Relaxed point defects in OsSSe (Pca21)

Each is one defect in a periodic cell, named by the atoms that it adds and removes. Nearby atoms may have rearranged, and its site needn't be the most stable one. Unless it was free, the lattice is the bulk crystal's, which may come from another functional.

One Os vacancy (Os15S16Se16, charge +2, atomic moments summing to 1.8 μB), loosely relaxed in r2SCAN:
47
Lattice="5.8095 -5.8128 -5.8082 5.8095 5.8128 -5.8082 5.8095 -5.8128 5.8082" pbc="T T T"
Os 11.669 -1.527 -8.709
Os 8.743 1.506 -8.725
Se 9.387 -0.779 -8.044
S 12.356 -2.029 -6.588
S 15.213 -3.672 -6.486
S 9.313 -3.596 -6.519
S 9.398 2.164 -6.493
S 6.505 3.638 -6.486
Os 8.659 -1.521 -5.801
Se 10.938 -0.829 -5.152
Se 13.851 -5.09 -5.14
Se 8.044 -5.034 -5.144
Se 8.039 0.785 -5.139
S 8.055 -7.978 -3.599
S 13.846 -7.981 -3.577
S 5.12 -3.648 -3.598
S 8.034 -2.164 -3.579
S 5.143 2.161 -3.592
S 10.876 -3.63 -3.446
Os 11.654 -7.347 -2.888
Os 8.75 -4.308 -2.894
Os 5.859 -1.499 -2.87
Os 11.659 -1.548 -2.91
Os 2.958 1.521 -2.874
Os 8.768 1.518 -2.888
Se 6.558 0.754 -2.262
Se 9.397 -6.604 -2.235
Se 12.287 -5.051 -2.229
Se 6.469 -5.007 -2.241
Se 3.596 -0.766 -2.21
Se 9.397 -0.786 -2.225
S 12.274 -7.982 -0.683
S 9.381 -3.672 -0.66
S 6.475 -2.147 -0.644
Os 11.575 -10.115 0.009
Os 8.641 -7.357 -0.003
Os 5.763 -4.306 0.009
Os 11.575 -4.305 0.02
Os 2.883 -1.518 0.009
Os 8.682 -1.529 0.018
Se 10.931 -6.585 0.684
Se 8.024 -5.05 0.688
Se 5.158 -0.79 0.694
Se 10.949 -0.775 0.665
S 8.038 -7.998 2.22
S 5.149 -3.671 2.219
Se 6.495 -5.051 3.584

One Os vacancy (Os15S16Se16, charge +4, atomic moments summing to 1.8 μB), loosely relaxed in r2SCAN:
47
Lattice="5.8095 -5.8128 -5.8082 5.8095 5.8128 -5.8082 5.8095 -5.8128 5.8082" pbc="T T T"
Os 11.666 -1.544 -8.699
Os 8.738 1.505 -8.735
Se 9.385 -0.781 -8.052
S 12.395 -1.955 -6.614
S 15.214 -3.672 -6.494
S 9.252 -3.595 -6.539
S 9.398 2.158 -6.5
S 6.503 3.631 -6.478
Os 8.674 -1.533 -5.812
Se 13.874 -5.094 -5.14
Se 8.033 -5.045 -5.133
Se 10.936 -0.815 -5.143
Se 8.049 0.782 -5.147
Se 5.146 5.038 -5.145
S 8.058 -7.985 -3.596
S 13.848 -7.977 -3.569
S 5.121 -3.646 -3.604
S 8.037 -2.161 -3.579
S 5.136 2.16 -3.593
S 10.87 -3.62 -3.419
Os 11.658 -7.332 -2.887
Os 8.756 -4.302 -2.894
Os 11.659 -1.556 -2.913
Os 5.862 -1.493 -2.864
Os 2.971 1.518 -2.869
Os 8.769 1.511 -2.888
Se 6.463 -4.99 -2.25
Se 6.57 0.749 -2.265
Se 9.396 -6.6 -2.237
Se 12.294 -5.049 -2.224
Se 3.593 -0.772 -2.214
Se 9.398 -0.795 -2.223
S 12.259 -7.984 -0.681
S 9.382 -3.673 -0.65
S 6.481 -2.149 -0.654
Os 11.573 -10.12 0.008
Os 8.636 -7.366 -0.003
Os 5.761 -4.301 0.009
Os 11.58 -4.31 0.031
Os 2.882 -1.511 0.012
Os 8.677 -1.531 0.03
Se 10.935 -6.58 0.682
Se 8.022 -5.041 0.685
Se 5.129 -0.834 0.703
S 8.042 -7.997 2.227
S 5.155 -3.675 2.218
Se 6.49 -5.054 3.578

One Os vacancy (Os15S16Se16, charge +3, atomic moments summing to 0.9 μB), loosely relaxed in r2SCAN:
47
Lattice="5.8095 -5.8128 -5.8082 5.8095 5.8128 -5.8082 5.8095 -5.8128 5.8082" pbc="T T T"
Os 11.665 -1.532 -8.711
Os 8.734 1.506 -8.726
Se 9.385 -0.78 -8.048
S 12.376 -1.996 -6.607
S 15.217 -3.668 -6.497
S 9.273 -3.592 -6.535
S 9.401 2.159 -6.49
S 6.508 3.636 -6.483
Os 8.673 -1.533 -5.802
Se 13.872 -5.096 -5.136
Se 8.034 -5.047 -5.139
Se 5.124 -0.771 -5.122
Se 10.946 -0.822 -5.15
Se 8.043 0.779 -5.144
S 8.056 -7.985 -3.599
S 13.846 -7.98 -3.576
S 5.118 -3.646 -3.602
S 8.035 -2.161 -3.575
S 5.137 2.17 -3.596
S 10.868 -3.622 -3.422
Os 11.657 -7.349 -2.886
Os 8.752 -4.306 -2.897
Os 11.66 -1.557 -2.914
Os 5.862 -1.492 -2.858
Os 2.972 1.521 -2.871
Os 8.763 1.507 -2.892
Se 6.561 0.761 -2.253
Se 9.398 -6.606 -2.241
Se 12.289 -5.057 -2.225
Se 6.462 -4.996 -2.247
Se 3.599 -0.77 -2.206
Se 9.396 -0.792 -2.229
S 12.269 -7.978 -0.679
S 9.38 -3.672 -0.653
S 6.469 -2.146 -0.641
Os 11.571 -10.117 0.008
Os 8.643 -7.359 -0.005
Os 5.764 -4.306 0.01
Os 11.577 -4.309 0.024
Os 2.882 -1.521 0.012
Os 8.676 -1.528 0.019
Se 8.021 -5.046 0.684
Se 5.154 -0.792 0.699
Se 10.953 -0.776 0.659
S 8.042 -7.995 2.221
S 5.149 -3.671 2.218
Se 6.492 -5.053 3.579

One Os vacancy (Os15S16Se16, charge +1, atomic moments summing to 0.9 μB), loosely relaxed in r2SCAN:
47
Lattice="5.8095 -5.8128 -5.8082 5.8095 5.8128 -5.8082 5.8095 -5.8128 5.8082" pbc="T T T"
Os 11.665 -1.525 -8.704
Os 8.753 1.508 -8.715
Se 9.389 -0.774 -8.04
S 12.359 -2.033 -6.581
S 15.21 -3.684 -6.484
S 9.316 -3.605 -6.526
S 9.395 2.167 -6.492
S 6.499 3.637 -6.487
Os 8.668 -1.526 -5.798
Se 13.829 -5.071 -5.137
Se 8.048 -5.03 -5.137
Se 10.945 -0.833 -5.141
Se 8.038 0.777 -5.135
S 8.05 -7.986 -3.597
S 13.845 -7.983 -3.582
S 5.121 -3.651 -3.594
S 8.039 -2.169 -3.574
S 5.14 2.16 -3.594
S 10.914 -3.652 -3.512
Os 11.658 -7.348 -2.892
Os 8.758 -4.305 -2.881
Os 5.862 -1.502 -2.88
Os 11.659 -1.542 -2.891
Os 2.953 1.518 -2.884
Os 8.754 1.508 -2.898
Se 9.402 -6.599 -2.235
Se 6.48 -5.009 -2.241
Se 12.287 -5.041 -2.234
Se 3.599 -0.767 -2.215
Se 9.396 -0.784 -2.223
Se 6.524 0.771 -2.222
S 12.278 -7.984 -0.686
S 9.384 -3.665 -0.669
S 6.475 -2.143 -0.651
Os 11.579 -10.112 0.009
Os 8.645 -7.357 0
Os 5.761 -4.303 0.011
Os 11.577 -4.307 0.017
Os 2.879 -1.515 0.01
Os 8.683 -1.527 0.02
Se 10.934 -6.584 0.683
Se 8.023 -5.05 0.684
Se 5.153 -0.792 0.685
Se 10.946 -0.769 0.669
S 8.031 -8 2.227
S 5.137 -3.665 2.224
Se 6.496 -5.05 3.579

One Os vacancy (Os15S16Se16, charge +5, atomic moments summing to 2.6 μB), loosely relaxed in r2SCAN:
47
Lattice="5.8095 -5.8128 -5.8082 5.8095 5.8128 -5.8082 5.8095 -5.8128 5.8082" pbc="T T T"
Os 11.671 -1.545 -8.695
Os 8.734 1.51 -8.731
Se 9.39 -0.779 -8.055
S 9.191 -3.567 -6.573
S 12.398 -1.951 -6.614
S 15.213 -3.671 -6.491
S 9.402 2.154 -6.494
S 6.505 3.63 -6.477
Os 8.681 -1.533 -5.811
Se 13.916 -5.111 -5.105
Se 8.031 -5.046 -5.133
Se 10.945 -0.809 -5.139
Se 8.044 0.788 -5.148
Se 5.152 5.032 -5.146
S 8.06 -7.98 -3.595
S 13.846 -7.976 -3.573
S 5.123 -3.645 -3.606
S 8.039 -2.16 -3.583
S 5.145 2.155 -3.593
S 10.868 -3.612 -3.4
Os 11.657 -7.338 -2.889
Os 8.757 -4.299 -2.901
Os 11.659 -1.559 -2.912
Os 5.863 -1.494 -2.867
Os 2.979 1.518 -2.862
Os 8.764 1.511 -2.879
Se 6.465 -4.989 -2.254
Se 6.564 0.74 -2.274
Se 9.396 -6.601 -2.24
Se 12.293 -5.049 -2.222
Se 3.596 -0.786 -2.216
Se 9.396 -0.791 -2.227
S 12.25 -7.98 -0.677
S 6.48 -2.155 -0.666
S 9.388 -3.677 -0.642
Os 11.569 -10.122 0.008
Os 8.636 -7.363 -0.002
Os 5.762 -4.305 0.008
Os 11.578 -4.311 0.028
Os 2.888 -1.51 0.01
Os 8.668 -1.528 0.019
Se 10.936 -6.579 0.68
Se 8.018 -5.038 0.683
Se 5.132 -0.849 0.708
S 8.041 -7.983 2.227
S 5.152 -3.68 2.22
Se 6.488 -5.055 3.576

One Se vacancy (Os16S16Se15, charge +2), loosely relaxed in r2SCAN:
47
Lattice="5.8095 -5.8128 -5.8082 5.8095 5.8128 -5.8082 5.8095 -5.8128 5.8082" pbc="T T T"
Os 11.686 -1.52 -8.706
Os 8.755 1.535 -8.709
Se 9.414 -0.763 -8.022
S 15.202 -3.665 -6.509
S 9.391 -3.639 -6.491
S 12.287 -2.17 -6.498
S 9.392 2.164 -6.5
S 6.506 3.62 -6.497
Os 11.572 -4.299 -5.809
Os 8.662 -1.517 -5.713
Se 13.817 -5.054 -5.125
Se 8.027 -5.04 -5.143
Se 5.131 -0.774 -5.128
Se 10.94 -0.766 -5.103
Se 8.017 0.809 -5.127
S 7.973 -2.223 -3.657
S 8.027 -7.978 -3.595
S 13.845 -7.988 -3.607
S 10.979 -3.658 -3.606
S 5.124 -3.649 -3.593
S 5.13 2.163 -3.595
Os 11.687 -7.325 -2.901
Os 8.778 -4.199 -2.896
Os 11.754 -1.582 -2.907
Os 5.941 -1.519 -2.894
Os 2.947 1.533 -2.913
Os 8.744 1.625 -2.941
Se 9.411 -6.57 -2.212
Se 12.307 -5.053 -2.221
Se 6.498 -5.032 -2.225
Se 3.603 -0.764 -2.211
Se 6.523 0.791 -2.225
S 12.29 -7.984 -0.693
S 9.401 -3.632 -0.668
S 6.477 -2.187 -0.655
Os 11.565 -10.116 -0.008
Os 8.663 -7.325 0.027
Os 5.755 -4.296 0.008
Os 11.573 -4.302 0.007
Os 2.864 -1.516 0.029
Os 8.613 -1.559 0.096
Se 10.918 -0.778 0.636
Se 8.019 -5.052 0.678
Se 5.116 -0.766 0.675
S 8.021 -7.993 2.216
S 5.123 -3.616 2.197
Se 6.45 -5.061 3.578

One Se vacancy (Os16S16Se15, charge +1, atomic moments summing to 0.9 μB), relaxed in r2SCAN:
47
Lattice="5.8095 -5.8128 -5.8082 5.8095 5.8128 -5.8082 5.8095 -5.8128 5.8082" pbc="T T T"
Os 11.681 -1.525 -8.707
Os 8.754 1.531 -8.708
Se 9.414 -0.764 -8.031
S 15.206 -3.664 -6.514
S 9.391 -3.631 -6.495
S 12.288 -2.173 -6.501
S 9.393 2.169 -6.503
S 6.504 3.619 -6.497
Os 11.575 -4.299 -5.807
Os 8.68 -1.5 -5.768
Se 13.82 -5.054 -5.128
Se 8.031 -5.026 -5.128
Se 5.131 -0.777 -5.121
Se 10.933 -0.771 -5.106
Se 8.022 0.798 -5.137
S 8.029 -7.981 -3.597
S 13.842 -7.987 -3.613
S 10.972 -3.665 -3.604
S 5.131 -3.636 -3.592
S 8.044 -2.149 -3.583
S 5.127 2.165 -3.597
Os 11.677 -7.328 -2.9
Os 8.792 -4.253 -2.875
Os 11.741 -1.587 -2.91
Os 5.884 -1.504 -2.878
Os 2.945 1.53 -2.913
Os 8.74 1.615 -2.947
Se 9.414 -6.573 -2.21
Se 12.308 -5.056 -2.222
Se 6.508 -5.036 -2.231
Se 3.595 -0.762 -2.212
Se 6.522 0.78 -2.226
S 12.302 -7.984 -0.685
S 9.399 -3.633 -0.673
S 6.467 -2.188 -0.66
Os 11.569 -10.115 -0.002
Os 8.662 -7.327 0.022
Os 5.757 -4.3 0.007
Os 11.575 -4.301 0.01
Os 2.862 -1.514 0.024
Os 8.605 -1.56 0.082
Se 10.914 -0.776 0.636
Se 8.019 -5.054 0.678
Se 5.113 -0.767 0.678
S 8.013 -7.995 2.214
S 5.119 -3.621 2.195
Se 6.45 -5.063 3.58

One S vacancy (Os16S15Se16, charge +2), loosely relaxed in r2SCAN:
47
Lattice="5.8095 -5.8128 -5.8082 5.8095 5.8128 -5.8082 5.8095 -5.8128 5.8082" pbc="T T T"
Os 11.655 -1.524 -8.711
Os 8.762 1.5 -8.692
Se 9.427 -0.753 -8.04
S 15.203 -3.652 -6.483
S 9.417 -3.638 -6.513
S 6.491 -2.166 -6.471
S 12.303 -2.177 -6.491
S 9.388 2.171 -6.492
Os 8.717 -1.504 -5.912
Os 11.58 -4.302 -5.798
Se 10.937 -0.77 -5.159
Se 8.03 0.75 -5.151
Se 13.838 -5.051 -5.137
Se 8.036 -4.998 -5.102
S 8.026 -7.993 -3.612
S 13.833 -7.984 -3.603
S 10.94 -3.681 -3.591
S 5.159 -3.634 -3.584
S 5.139 2.167 -3.592
Os 11.647 -7.326 -2.903
Os 5.757 -1.476 -2.862
Os 11.604 -1.527 -2.909
Os 2.952 1.51 -2.899
Os 8.759 1.461 -2.898
Os 8.813 -4.382 -2.822
Se 9.399 -6.602 -2.225
Se 6.511 -5.053 -2.207
Se 12.311 -5.042 -2.22
Se 3.592 -0.751 -2.219
Se 9.434 -0.742 -2.197
Se 6.471 0.779 -2.22
S 9.417 -3.701 -0.666
S 6.445 -2.183 -0.689
S 12.29 -2.17 -0.686
Os 8.654 -1.545 -0.074
Os 11.585 -10.104 0.02
Os 8.66 -7.336 0.002
Os 5.762 -4.301 0.015
Os 11.584 -4.297 0.015
Os 2.867 -1.52 -0.011
Se 10.921 -6.571 0.685
Se 8.019 -5.043 0.685
Se 5.127 -0.77 0.682
Se 10.94 -0.775 0.677
S 8.024 -7.989 2.204
S 5.13 -3.654 2.219
Se 6.5 -5.036 3.58

One S vacancy (Os16S15Se16, charge +1, atomic moments summing to 0.9 μB), loosely relaxed in r2SCAN:
47
Lattice="5.8095 -5.8128 -5.8082 5.8095 5.8128 -5.8082 5.8095 -5.8128 5.8082" pbc="T T T"
Os 11.66 -1.519 -8.715
Os 8.765 1.504 -8.696
Se 9.425 -0.758 -8.032
S 15.203 -3.662 -6.503
S 9.418 -3.637 -6.508
S 6.498 -2.168 -6.473
S 12.309 -2.172 -6.498
S 9.393 2.172 -6.495
Os 8.725 -1.499 -5.891
Os 11.583 -4.295 -5.796
Se 10.949 -0.771 -5.15
Se 13.843 -5.057 -5.139
Se 8.034 -4.996 -5.101
Se 8.032 0.758 -5.145
S 8.028 -7.989 -3.606
S 13.839 -7.983 -3.595
S 10.947 -3.669 -3.586
S 5.159 -3.629 -3.584
S 5.135 2.17 -3.589
Os 11.652 -7.329 -2.9
Os 5.777 -1.468 -2.855
Os 11.644 -1.542 -2.913
Os 2.951 1.512 -2.895
Os 8.743 1.496 -2.915
Os 8.808 -4.357 -2.822
Se 9.317 -0.854 -2.31
Se 9.399 -6.59 -2.225
Se 6.512 -5.044 -2.208
Se 12.312 -5.047 -2.218
Se 3.599 -0.757 -2.217
Se 6.477 0.788 -2.218
S 9.413 -3.688 -0.657
S 6.46 -2.176 -0.678
S 12.291 -2.169 -0.694
Os 11.58 -10.105 0.014
Os 8.669 -7.336 0.007
Os 5.766 -4.298 0.018
Os 11.583 -4.297 0.016
Os 8.649 -1.552 -0.027
Os 2.867 -1.52 -0.001
Se 10.93 -6.573 0.687
Se 8.023 -5.048 0.689
Se 5.126 -0.765 0.684
Se 10.927 -0.773 0.663
S 8.029 -7.988 2.212
S 5.118 -3.656 2.223
Se 6.49 -5.053 3.583

One interstitial Os atom (Os17S16Se16, charge +2), loosely relaxed in r2SCAN:
49
Lattice="5.8095 -5.8128 -5.8082 5.8095 5.8128 -5.8082 5.8095 -5.8128 5.8082" pbc="T T T"
Os 11.681 -1.566 -8.691
Os 8.733 1.502 -8.707
Se 9.421 -0.774 -8.068
S 9.446 -3.583 -6.546
S 15.143 -3.648 -6.516
S 12.296 -2.207 -6.473
S 9.416 2.152 -6.496
Os 11.553 -4.302 -5.788
Os 8.686 -1.475 -5.843
Os 5.777 1.525 -5.773
Se 7.955 -5.133 -5.404
Se 8.051 0.818 -5.153
Se 13.792 -5.073 -5.122
Se 10.928 -0.774 -5.115
Os 7.068 -3.856 -3.704
S 4.869 -3.531 -3.733
S 7.989 -1.864 -3.71
S 8.017 -8.001 -3.613
S 13.859 -7.987 -3.597
S 11.003 -3.627 -3.583
S 5.127 2.172 -3.59
Os 11.679 -7.345 -2.91
Os 5.835 -1.471 -2.926
Os 11.657 -1.519 -2.886
Os 2.956 1.524 -2.89
Os 8.754 1.516 -2.895
Os 9.087 -4.431 -2.572
Se 9.472 -6.71 -2.165
Se 12.334 -5.064 -2.212
Se 3.576 -0.772 -2.224
Se 9.443 -0.747 -2.172
Se 6.481 0.79 -2.216
Se 6.695 -5.291 -1.912
S 12.296 -7.952 -0.747
S 6.48 -2.172 -0.69
S 12.291 -2.175 -0.682
S 9.443 -3.646 -0.528
Os 11.49 -10.054 -0.099
Os 8.65 -7.357 0.029
Os 2.863 -1.551 -0.015
Os 8.672 -1.54 0.002
Os 5.756 -4.312 0.063
Se 10.92 -6.557 0.662
Se 5.114 -0.784 0.675
Se 10.917 -0.765 0.693
Se 8.02 -5.071 0.776
S 7.993 -7.979 2.22
S 5.114 -3.629 2.205
Se 6.484 -5.033 3.531

One interstitial Os atom (Os17S16Se16, charge +4), loosely relaxed in r2SCAN:
49
Lattice="5.8095 -5.8128 -5.8082 5.8095 5.8128 -5.8082 5.8095 -5.8128 5.8082" pbc="T T T"
Os 11.69 -1.56 -8.695
Os 8.73 1.495 -8.705
Se 9.411 -0.793 -8.063
S 9.412 -3.623 -6.522
S 15.132 -3.645 -6.509
S 12.282 -2.195 -6.464
S 9.415 2.133 -6.489
S 6.489 3.638 -6.487
Os 11.551 -4.31 -5.78
Os 8.658 -1.512 -5.823
Se 8.018 -5.154 -5.392
Se 13.804 -5.071 -5.126
Se 10.933 -0.782 -5.126
Se 8.047 0.816 -5.149
Se 5.13 5.007 -5.113
Os 7.027 -3.725 -3.759
S 4.813 -3.506 -3.746
S 8.023 -8.005 -3.605
S 13.855 -7.991 -3.588
S 11.014 -3.622 -3.57
S 8.043 -1.792 -3.638
S 5.134 2.148 -3.577
Os 11.672 -7.349 -2.911
Os 5.83 -1.492 -2.939
Os 11.664 -1.511 -2.883
Os 2.965 1.514 -2.887
Os 8.766 1.516 -2.885
Os 9.047 -4.42 -2.631
Se 9.449 -6.709 -2.177
Se 12.321 -5.076 -2.207
Se 3.567 -0.787 -2.238
Se 6.482 0.799 -2.207
Se 9.476 -0.724 -2.14
Se 6.666 -5.242 -1.986
S 12.285 -7.954 -0.74
S 6.483 -2.171 -0.679
S 9.439 -3.656 -0.557
Os 11.516 -10.087 -0.043
Os 8.648 -7.35 0.026
Os 5.768 -4.31 0.043
Os 11.58 -4.296 0.034
Os 2.877 -1.562 -0.013
Os 8.681 -1.533 0.009
Se 10.918 -6.556 0.655
Se 8.028 -5.063 0.747
Se 5.133 -0.798 0.669
S 7.986 -7.98 2.216
S 5.122 -3.639 2.208
Se 6.492 -5.027 3.532

One interstitial Os atom (Os17S16Se16, charge -2), loosely relaxed in r2SCAN:
49
Lattice="5.8095 -5.8128 -5.8082 5.8095 5.8128 -5.8082 5.8095 -5.8128 5.8082" pbc="T T T"
Os 11.669 -1.526 -8.7
Os 8.809 1.53 -8.708
Se 9.465 -0.698 -8.093
S 9.615 -3.419 -6.864
S 15.221 -3.643 -6.507
S 12.345 -2.193 -6.506
S 6.504 3.613 -6.496
Os 8.679 -1.3 -5.914
Os 11.62 -4.312 -5.8
Os 5.783 1.526 -5.771
Se 13.814 -5.077 -5.101
Se 10.927 -0.714 -5.101
Se 8.027 0.864 -5.114
Se 7.772 -5.341 -4.907
Os 9.092 -3.483 -4.764
S 7.907 -1.943 -3.744
S 5.109 -3.599 -3.621
S 5.119 2.186 -3.647
S 8.023 3.586 -3.591
S 10.941 -3.647 -3.503
Os 11.665 -7.348 -2.904
Os 5.828 -1.495 -2.898
Os 11.674 -1.521 -2.852
Os 8.777 1.526 -2.88
Os 8.809 -4.536 -2.571
Se 12.419 -5.085 -2.162
Se 3.581 -0.742 -2.186
Se 9.445 -0.733 -2.165
Se 6.531 0.761 -2.195
Se 9.47 -6.7 -2.131
Se 6.515 -5.085 -2.145
S 12.315 -7.989 -0.736
S 3.643 -3.612 -0.72
S 6.496 -2.182 -0.712
S 9.445 -3.661 -0.604
Os 11.522 -10.109 0.032
Os 8.662 -7.366 0.036
Os 5.77 -4.289 0.022
Os 2.851 -1.563 0.01
Os 8.66 -1.546 -0.004
Se 10.894 -6.556 0.712
Se 7.985 -5.101 0.72
Se 5.1 -0.763 0.693
Se 10.873 -0.767 0.707
S 8.009 -7.986 2.235
S 5.126 -3.632 2.224
S 8.003 -2.194 2.153
Os 8.737 -4.305 2.87
Se 6.512 -5.049 3.62

One interstitial Os atom (Os17S16Se16, charge +3, atomic moments summing to 0.9 μB), loosely relaxed in r2SCAN:
49
Lattice="5.8095 -5.8128 -5.8082 5.8095 5.8128 -5.8082 5.8095 -5.8128 5.8082" pbc="T T T"
Os 11.686 -1.563 -8.693
Os 8.735 1.496 -8.708
Se 9.417 -0.786 -8.065
S 9.425 -3.601 -6.532
S 15.131 -3.646 -6.51
S 12.287 -2.201 -6.465
S 9.416 2.145 -6.494
Os 11.549 -4.307 -5.783
Os 8.671 -1.491 -5.834
Os 5.778 1.519 -5.77
Se 7.981 -5.142 -5.411
Se 8.052 0.818 -5.151
Se 13.798 -5.072 -5.124
Se 10.93 -0.779 -5.119
Se 5.119 5.023 -5.114
Os 7.044 -3.794 -3.733
S 4.842 -3.515 -3.744
S 8.017 -1.828 -3.67
S 8.021 -8.001 -3.608
S 13.858 -7.989 -3.594
S 11.007 -3.623 -3.574
S 5.133 2.16 -3.583
Os 11.676 -7.345 -2.911
Os 5.835 -1.482 -2.932
Os 11.663 -1.513 -2.885
Os 2.964 1.52 -2.887
Os 8.759 1.517 -2.89
Os 9.07 -4.427 -2.597
Se 9.462 -6.71 -2.166
Se 12.329 -5.068 -2.209
Se 3.573 -0.78 -2.232
Se 9.462 -0.733 -2.158
Se 6.481 0.795 -2.211
Se 6.684 -5.267 -1.949
S 12.289 -7.953 -0.742
S 6.48 -2.174 -0.683
S 12.292 -2.176 -0.68
S 9.446 -3.653 -0.54
Os 11.501 -10.075 -0.078
Os 8.646 -7.353 0.03
Os 2.868 -1.553 -0.014
Os 8.676 -1.538 0.002
Os 5.761 -4.314 0.054
Se 10.92 -6.558 0.66
Se 5.123 -0.793 0.671
Se 8.025 -5.065 0.762
S 7.99 -7.981 2.22
S 5.116 -3.631 2.206
Se 6.487 -5.027 3.524

One interstitial Os atom (Os17S16Se16, charge +5, atomic moments summing to 0.9 μB), loosely relaxed in r2SCAN:
49
Lattice="5.8095 -5.8128 -5.8082 5.8095 5.8128 -5.8082 5.8095 -5.8128 5.8082" pbc="T T T"
Os 11.69 -1.569 -8.697
Os 8.739 1.5 -8.708
Se 9.408 -0.794 -8.066
S 15.134 -3.652 -6.505
S 9.419 -3.623 -6.523
S 12.282 -2.199 -6.462
S 9.406 2.138 -6.49
Os 11.559 -4.315 -5.78
Os 8.658 -1.511 -5.829
Se 8.023 -5.145 -5.391
Se 8.045 0.821 -5.156
Se 13.811 -5.073 -5.128
Se 10.931 -0.785 -5.131
Se 5.132 5.005 -5.111
Os 7.041 -3.717 -3.739
S 4.818 -3.508 -3.727
S 8.037 -1.762 -3.651
S 8.019 -8.005 -3.604
S 13.854 -7.99 -3.588
S 11.039 -3.626 -3.583
S 5.13 2.142 -3.582
Os 11.671 -7.35 -2.916
Os 5.835 -1.504 -2.942
Os 11.66 -1.512 -2.886
Os 2.963 1.515 -2.887
Os 8.764 1.518 -2.884
Os 9.072 -4.417 -2.626
Se 9.445 -6.719 -2.173
Se 12.322 -5.081 -2.215
Se 3.566 -0.783 -2.236
Se 6.478 0.798 -2.213
Se 9.469 -0.728 -2.141
Se 6.664 -5.258 -1.986
S 12.283 -7.947 -0.741
S 6.479 -2.17 -0.674
S 12.295 -2.172 -0.682
S 9.43 -3.654 -0.546
Os 11.528 -10.079 -0.023
Os 8.648 -7.354 0.034
Os 5.756 -4.311 0.032
Os 11.574 -4.297 0.023
Os 2.87 -1.558 -0.009
Os 8.677 -1.534 0.003
Se 10.915 -6.552 0.653
Se 8.018 -5.065 0.748
Se 5.129 -0.799 0.666
S 7.991 -7.977 2.222
S 5.119 -3.645 2.21
Se 6.49 -5.023 3.536

One interstitial Se atom (Os16S16Se17, charge +2), loosely relaxed in r2SCAN:
49
Lattice="5.8095 -5.8128 -5.8082 5.8095 5.8128 -5.8082 5.8095 -5.8128 5.8082" pbc="T T T"
Os 11.669 -1.539 -8.764
Se 9.425 -0.749 -8.14
S 9.43 -3.656 -6.613
S 15.181 -3.644 -6.536
S 12.289 -2.181 -6.539
S 9.356 2.137 -6.537
Os 8.717 -1.507 -5.998
Os 11.559 -4.296 -5.857
Se 8.002 -5.15 -5.205
Se 13.811 -5.049 -5.167
Se 10.927 -0.804 -5.194
Se 8.051 0.749 -5.195
Se 7.615 -2.563 -4.334
S 5.044 -3.68 -3.626
S 10.929 -3.649 -3.628
S 5.143 2.142 -3.63
Os 14.54 -4.313 -2.955
Os 11.686 -1.538 -2.952
Os 8.755 1.53 -2.958
Os 11.621 -7.333 -2.945
Os 8.745 -4.329 -2.881
Os 5.805 -1.518 -2.879
Os 2.956 1.498 -2.94
Se 9.381 -6.616 -2.259
Se 12.286 -5.054 -2.272
S 8.053 -2.177 -2.252
Se 3.562 -0.782 -2.268
Se 6.493 0.776 -2.26
Se 6.463 -5.08 -2.246
Se 9.638 -0.566 -2.158
S 12.257 -8.006 -0.89
S 12.304 -2.216 -0.742
S 9.447 -3.741 -0.596
S 6.308 -2.155 -0.531
Os 11.555 -10.148 -0.065
Os 8.657 -7.344 -0.024
Os 5.729 -4.315 -0.013
Os 11.58 -4.347 -0.013
Os 2.825 -1.549 -0.047
Os 8.665 -1.526 0.069
Se 10.904 -6.6 0.642
Se 7.989 -5.077 0.66
Se 10.936 -0.799 0.654
Se 5.029 -0.719 0.68
S 8.018 -8.016 2.157
S 5.109 -3.644 2.165
S 2.201 -2.188 2.165
S 8.02 -2.192 2.179
Se 6.526 -5.05 3.531

One interstitial Se atom (Os16S16Se17, charge +4), loosely relaxed in r2SCAN:
49
Lattice="5.8095 -5.8128 -5.8082 5.8095 5.8128 -5.8082 5.8095 -5.8128 5.8082" pbc="T T T"
Os 11.642 -1.536 -8.672
Os 8.76 1.54 -8.686
Se 9.383 -0.669 -8.041
S 9.826 -3.158 -7.266
S 15.187 -3.629 -6.493
S 6.465 -2.185 -6.455
S 9.404 2.163 -6.484
S 6.479 3.623 -6.47
S 12.369 -2.152 -6.447
Os 11.614 -4.301 -5.744
Os 8.681 -1.522 -5.748
Se 13.845 -5.04 -5.11
Se 9.316 -3.758 -5.133
Se 5.132 -0.782 -5.107
Se 10.961 -0.753 -5.085
Se 8.036 0.793 -5.116
Se 7.664 -5.354 -5.002
S 5.181 2.136 -3.694
S 13.791 -7.964 -3.625
S 5.095 -3.617 -3.574
S 8.04 -8.015 -3.542
S 7.968 -2.068 -3.45
S 11.116 -3.627 -3.386
Os 11.663 -7.337 -2.873
Os 5.827 -1.498 -2.851
Os 8.75 1.504 -2.862
Os 8.76 -4.29 -2.836
Os 11.686 -1.495 -2.841
Se 9.401 -6.598 -2.201
Se 12.363 -5.101 -2.166
Se 6.468 -5.04 -2.174
Se 3.559 -0.766 -2.193
Se 9.42 -0.748 -2.18
Se 6.511 0.756 -2.207
S 6.455 -2.164 -0.658
S 9.38 -3.648 -0.624
Os 11.5 -10.11 0.048
Os 8.684 -7.325 0.028
Os 5.757 -4.297 0.025
Os 11.588 -4.316 0.004
Os 2.838 -1.569 0.047
Os 8.641 -1.528 0.029
Se 8.002 -5.069 0.655
Se 5.127 -0.802 0.712
Se 10.859 -0.81 0.712
S 5.121 -3.647 2.248
S 8.059 -7.942 2.25
Os 8.741 -4.276 2.847
Se 6.483 -5.003 3.588
